Relaxed structures: P6422 TaSi2(0001) on P63/mmc MoS2(0001)

4 cells of TaSi2(0001) on 9 of MoS2(0001), with [2-1-10] along [11-20]; the film is strained by −0.1% and −0.1% in the plane and +0.2% along its normal. The learned potential PET-MAD placed the film on the substrate, for up to three pairs of terminations. DFT then relaxed up to 6 Å on each side of the interface, with the rest of the substrate held and the rest of the film rigid, and the same atoms of each slab alone.

The interface (36 Mo, 72 S, 48 Si and 24 Ta atoms), relaxed in r2SCAN+rVV10:
180
Lattice="9.5243 0 0 -4.7622 8.2483 0 0 0 50.4" pbc="T T F"
S 1.586 0.918 7.64
S 4.761 0.918 7.64
S 7.936 0.918 7.64
S -0.001 3.667 7.64
S 3.174 3.667 7.64
S 6.348 3.667 7.64
S -1.589 6.417 7.64
S 1.586 6.417 7.64
S 4.761 6.417 7.64
Mo -0.002 1.833 9.195
Mo 3.173 1.833 9.195
Mo 6.347 1.833 9.195
Mo -1.59 4.583 9.195
Mo 1.585 4.583 9.195
Mo 4.76 4.583 9.195
Mo -3.177 7.332 9.195
Mo -0.002 7.332 9.195
Mo 3.173 7.332 9.195
S 1.585 0.918 10.751
S 4.76 0.918 10.751
S 7.935 0.918 10.751
S -0.002 3.668 10.751
S 3.173 3.668 10.751
S 6.348 3.668 10.751
S -1.589 6.417 10.751
S 1.585 6.417 10.751
S 4.76 6.417 10.751
S 0 1.833 13.801
S 3.175 1.833 13.801
S 6.349 1.833 13.801
S -1.587 4.582 13.801
S 1.587 4.582 13.801
S 4.762 4.582 13.801
S -3.175 7.332 13.801
S 0 7.332 13.801
S 3.175 7.332 13.801
Mo 1.587 0.916 15.356
Mo 4.762 0.916 15.356
Mo 7.937 0.916 15.356
Mo 0 3.666 15.356
Mo 3.175 3.666 15.356
Mo 6.349 3.666 15.356
Mo -1.587 6.415 15.356
Mo 1.587 6.415 15.356
Mo 4.762 6.415 15.356
S 0 1.833 16.912
S 3.175 1.833 16.912
S 6.349 1.833 16.912
S -1.587 4.582 16.912
S 1.587 4.582 16.912
S 4.762 4.582 16.912
S -3.175 7.332 16.912
S 0 7.332 16.912
S 3.175 7.332 16.912
S 1.587 0.916 20.002
S 4.762 0.916 20.002
S 7.937 0.916 20.002
S 0 3.666 20.002
S 3.175 3.666 20.002
S 6.349 3.666 20.002
S -1.587 6.415 20.002
S 1.587 6.415 20.002
S 4.762 6.415 20.002
Mo 0 1.833 21.558
Mo 3.175 1.833 21.558
Mo 6.349 1.833 21.558
Mo -1.587 4.582 21.558
Mo 1.587 4.582 21.558
Mo 4.762 4.582 21.558
Mo -3.175 7.332 21.558
Mo 0 7.332 21.558
Mo 3.175 7.332 21.558
S 1.587 0.916 23.113
S 4.762 0.916 23.113
S 7.937 0.916 23.113
S 0 3.666 23.113
S 3.175 3.666 23.113
S 6.349 3.666 23.113
S -1.587 6.415 23.113
S 1.587 6.415 23.113
S 4.762 6.415 23.113
S 1.698 4.658 26.131
S 0.086 1.878 26.172
S 3.249 1.879 26.153
S 6.469 1.907 26.188
S -1.516 4.656 26.17
S 0.076 7.383 26.155
S 4.887 4.697 26.263
S -3.118 7.369 26.289
S 3.328 7.392 26.273
Mo 4.86 0.979 27.694
Mo 0.096 3.738 27.668
Mo 3.272 3.721 27.706
Mo 1.672 6.485 27.717
Mo 1.671 1.002 27.758
Mo 8.031 1.006 27.778
Mo 6.465 3.717 27.774
Mo -1.471 6.462 27.762
Mo 4.853 6.471 27.908
S 1.694 4.646 29.227
S 3.273 1.917 29.251
S 6.43 1.89 29.319
S 0.104 1.985 29.317
S -1.426 4.618 29.325
S 0.116 7.399 29.266
S 4.823 4.51 29.407
S 3.143 7.436 29.418
S -2.984 7.45 29.425
Ta -0.128 3.532 31.813
Si 2.33 4.957 31.768
Si 4.508 0.925 31.862
Si 2.26 2.233 31.853
Si 7.187 2.169 31.859
Ta 4.666 3.687 31.898
Si 0.032 6.258 31.875
Ta 2.384 7.642 31.9
Ta -2.512 7.704 31.914
Si -0.088 0.733 31.975
Si -2.624 5.033 31.961
Si 4.681 6.358 31.986
Si -1.316 2.956 34.05
Si 1.131 4.221 34.006
Si 1.037 7.061 34.046
Si 3.545 0.109 34.065
Si 8.282 0.096 34.093
Ta 1.095 1.516 34.134
Ta 5.871 1.526 34.052
Si 3.409 2.948 34.052
Si 5.9 4.215 34.087
Ta 3.451 5.642 34.131
Ta -1.287 5.655 34.095
Si -3.712 7.069 34.102
Si 1.04 0.109 36.288
Si 5.803 0.112 36.256
Ta 3.476 1.524 36.258
Ta 8.251 1.532 36.254
Si 1.159 2.95 36.271
Si 5.915 2.919 36.263
Si -1.344 4.241 36.268
Si 3.416 4.225 36.277
Ta 5.854 5.638 36.266
Ta 1.099 5.65 36.253
Si -1.219 7.066 36.271
Si 3.536 7.06 36.284
Si -0.097 0.777 38.46
Si 4.665 0.777 38.46
Si 2.295 2.269 38.461
Si 7.057 2.269 38.461
Ta -0.094 3.585 38.465
Ta 4.668 3.585 38.465
Si -2.478 4.902 38.46
Si 2.284 4.902 38.46
Si -0.087 6.393 38.461
Si 4.676 6.393 38.461
Ta -2.475 7.709 38.465
Ta 2.287 7.709 38.465
Si 3.538 0.116 40.629
Si 8.3 0.116 40.629
Ta 1.1 1.523 40.63
Ta 5.862 1.523 40.63
Si -1.339 2.934 40.63
Si 3.423 2.934 40.63
Si 1.157 4.24 40.629
Si 5.919 4.24 40.629
Ta -1.281 5.647 40.63
Ta 3.481 5.647 40.63
Si -3.72 7.058 40.63
Si 1.042 7.058 40.63
Ta 3.479 1.524 42.727
Ta 8.241 1.524 42.727
Ta 1.098 5.648 42.727
Ta 5.86 5.648 42.727
Si 1.113 0.102 42.833
Si 5.876 0.102 42.833
Si 1.085 2.948 42.834
Si 5.847 2.948 42.834
Si -1.268 4.227 42.833
Si 3.495 4.227 42.833
Si -1.296 7.072 42.834
Si 3.466 7.072 42.834

The strained slab of P6422 TaSi2(0001) alone (48 Si and 24 Ta atoms), relaxed in r2SCAN+rVV10:
72
Lattice="9.5243 0 0 -4.7622 8.2483 0 0 0 24" pbc="T T F"
Si 0.011 0.987 6.429
Si 4.774 0.987 6.429
Si 2.407 2.211 6.429
Si 7.169 2.211 6.429
Si -2.37 5.111 6.429
Si 2.393 5.111 6.429
Si 0.026 6.335 6.429
Si 4.788 6.335 6.429
Ta 0.019 3.661 6.596
Ta 4.781 3.661 6.596
Ta -2.362 7.785 6.596
Ta 2.4 7.785 6.596
Si 3.661 0.188 8.687
Si 8.423 0.188 8.687
Ta 1.209 1.6 8.72
Ta 5.971 1.6 8.72
Si -1.243 3.011 8.687
Si 3.519 3.011 8.687
Si 1.28 4.312 8.687
Si 6.042 4.312 8.687
Ta -1.172 5.724 8.72
Ta 3.59 5.724 8.72
Si -3.624 7.135 8.687
Si 1.138 7.135 8.687
Si 1.163 0.186 10.889
Si 5.925 0.186 10.889
Ta 3.591 1.6 10.89
Ta 8.353 1.6 10.89
Si 1.257 3.013 10.89
Si 6.019 3.013 10.89
Si -1.218 4.31 10.889
Si 3.544 4.31 10.889
Ta 1.21 5.724 10.89
Ta 5.972 5.724 10.89
Si -1.124 7.137 10.89
Si 3.638 7.137 10.89
Si 0.016 0.854 13.088
Si 4.778 0.854 13.088
Si 2.407 2.345 13.09
Si 7.169 2.345 13.09
Ta 0.019 3.662 13.094
Ta 4.781 3.662 13.094
Si -2.365 4.978 13.088
Si 2.397 4.978 13.088
Si 0.026 6.469 13.09
Si 4.788 6.469 13.09
Ta -2.363 7.786 13.094
Ta 2.4 7.786 13.094
Si 3.651 0.192 15.258
Si 8.413 0.192 15.258
Ta 1.213 1.599 15.258
Ta 5.975 1.599 15.258
Si -1.226 3.01 15.259
Si 3.536 3.01 15.259
Si 1.27 4.316 15.258
Si 6.032 4.316 15.258
Ta -1.168 5.723 15.258
Ta 3.594 5.723 15.258
Si -3.607 7.135 15.259
Si 1.155 7.135 15.259
Ta 3.591 1.6 17.355
Ta 8.354 1.6 17.355
Ta 1.21 5.724 17.355
Ta 5.973 5.724 17.355
Si 1.226 0.179 17.461
Si 5.988 0.179 17.461
Si 1.197 3.024 17.462
Si 5.96 3.024 17.462
Si -1.155 4.303 17.461
Si 3.607 4.303 17.461
Si -1.184 7.148 17.462
Si 3.579 7.148 17.462
